Relaxed surfaces of TiCoGe (Pnma)

Miller indices refer to the conventional cell with roughly a = 6.2 Å, b = 3.8 Å, c = 7.0 Å. A slab's termination, or an adsorbate's site, needn't be the most stable one. Unless it was free, the lattice is the bulk crystal's, which may come from another functional.

A (210) slab (16 Co, 16 Ge and 16 Ti atoms), relaxed in RPBE:
48
Lattice="7.0859 0 0 0 9.9017 0 0 0 23.2995" pbc="T T F"
Ge 4.361 0.33 7.198
Ge 6.268 5.281 7.198
Ti 5.644 2.736 7.769
Ti 4.985 7.686 7.769
Co 4.088 4.778 8.109
Co 6.541 9.728 8.109
Co 3.204 2.107 8.271
Co 0.339 7.058 8.271
Ge 0.877 1.7 8.392
Ge 2.666 6.651 8.392
Ti 1.392 4.327 8.573
Ti 2.151 9.278 8.573
Ti 4.967 0.595 9.858
Ti 5.662 5.546 9.858
Ge 4.276 3.251 9.961
Ge 6.353 8.202 9.961
Co 6.622 2.761 10.233
Co 4.007 7.712 10.233
Co 0.525 0.247 10.475
Co 3.018 5.198 10.475
Ti 2.022 2.195 10.864
Ti 1.521 7.146 10.864
Ge 0.766 4.595 11.149
Ge 2.777 9.546 11.149
Ge 6.32 1.331 12.15
Ge 4.309 6.282 12.15
Ti 5.064 3.731 12.436
Ti 5.565 8.682 12.436
Co 4.068 0.729 12.824
Co 6.561 5.679 12.824
Co 0.464 3.165 13.066
Co 3.079 8.116 13.066
Ge 2.81 2.676 13.339
Ge 0.733 7.627 13.339
Ti 1.424 0.381 13.442
Ti 2.119 5.332 13.442
Ti 5.694 1.6 14.727
Ti 4.935 6.551 14.727
Ge 6.209 4.227 14.908
Ge 4.42 9.178 14.908
Co 3.882 3.819 15.028
Co 6.747 8.77 15.028
Co 2.998 1.149 15.191
Co 0.545 6.1 15.191
Ti 1.442 3.191 15.531
Ti 2.101 8.142 15.531
Ge 0.818 0.646 16.102
Ge 2.725 5.596 16.102

A (210) slab with N added as an adsorbate (16 Co, 16 Ge, 1 N and 16 Ti atoms), relaxed in RPBE with the first 24 atoms held:
49
Lattice="7.0859 0 0 0 9.9017 0 0 0 23.2995" pbc="T T F"
Ge 4.361 0.33 5.948
Ge 6.268 5.281 5.948
Ti 5.644 2.736 6.519
Ti 4.985 7.686 6.519
Co 4.088 4.778 6.859
Co 6.541 9.728 6.859
Co 3.204 2.107 7.021
Co 0.339 7.058 7.021
Ge 0.877 1.7 7.142
Ge 2.666 6.651 7.142
Ti 1.392 4.327 7.323
Ti 2.151 9.278 7.323
Ti 4.967 0.595 8.608
Ti 5.662 5.546 8.608
Ge 4.276 3.251 8.711
Ge 6.353 8.202 8.711
Co 6.622 2.761 8.983
Co 4.007 7.712 8.983
Co 0.525 0.247 9.225
Co 3.018 5.198 9.225
Ti 2.022 2.195 9.614
Ti 1.521 7.146 9.614
Ge 0.766 4.595 9.899
Ge 2.777 9.546 9.899
Ge 6.32 1.333 10.901
Ge 4.311 6.292 10.929
Ti 5.074 3.747 11.18
Ti 5.614 8.667 11.182
Co 4.057 0.789 11.512
Co 6.579 5.715 11.545
Co 0.443 3.167 11.818
Co 3.123 8.132 11.836
Ge 2.794 2.705 12.059
Ge 0.794 7.645 12.123
Ti 1.445 0.399 12.211
Ti 2.079 5.326 12.223
Ti 5.756 1.7 13.505
Ge 4.437 9.348 13.513
Ti 4.82 6.643 13.641
Co 3.853 3.837 13.733
Ge 6.175 4.31 13.66
Co 6.713 8.836 13.696
Co 2.984 1.212 13.925
Co 0.567 6.132 13.94
Ti 1.346 3.128 14.243
Ti 2.221 8.097 14.376
Ge 0.819 0.619 14.868
Ge 2.591 5.407 14.985
N 3.662 7.073 15.103

A (210) slab with N added as an adsorbate (16 Co, 16 Ge, 1 N and 16 Ti atoms), relaxed in RPBE with the first 24 atoms held:
49
Lattice="7.0859 0 0 0 9.9017 0 0 0 23.2995" pbc="T T F"
Ge 4.361 0.33 5.948
Ge 6.268 5.281 5.948
Ti 5.644 2.736 6.519
Ti 4.985 7.686 6.519
Co 4.088 4.778 6.859
Co 6.541 9.728 6.859
Co 3.204 2.107 7.021
Co 0.339 7.058 7.021
Ge 0.877 1.7 7.142
Ge 2.666 6.651 7.142
Ti 1.392 4.327 7.323
Ti 2.151 9.278 7.323
Ti 4.967 0.595 8.608
Ti 5.662 5.546 8.608
Ge 4.276 3.251 8.711
Ge 6.353 8.202 8.711
Co 6.622 2.761 8.983
Co 4.007 7.712 8.983
Co 0.525 0.247 9.225
Co 3.018 5.198 9.225
Ti 2.022 2.195 9.614
Ti 1.521 7.146 9.614
Ge 0.766 4.595 9.899
Ge 2.777 9.546 9.899
Ge 6.314 1.322 10.901
Ge 4.353 6.286 10.921
Ti 5.056 3.717 11.165
Ti 5.631 8.671 11.2
Co 4.06 0.732 11.558
Co 6.613 5.687 11.598
Co 0.473 3.167 11.8
Co 3.097 8.106 11.799
Ge 2.811 2.658 12.085
Ti 2.161 5.286 12.134
Ge 0.776 7.631 12.121
Ti 1.406 0.375 12.157
Ti 5.713 1.579 13.466
Ge 6.175 4.186 13.594
Ti 4.815 6.507 13.628
Ge 4.392 9.217 13.579
Co 3.847 3.783 13.804
Co 2.992 1.164 13.948
Co 6.69 8.597 13.969
Co 0.391 6.15 14.073
Ti 1.386 3.134 14.254
Ti 2.159 8.125 14.306
Ge 0.809 0.596 14.813
Ge 2.6 5.537 14.841
N 6.18 7.126 14.816
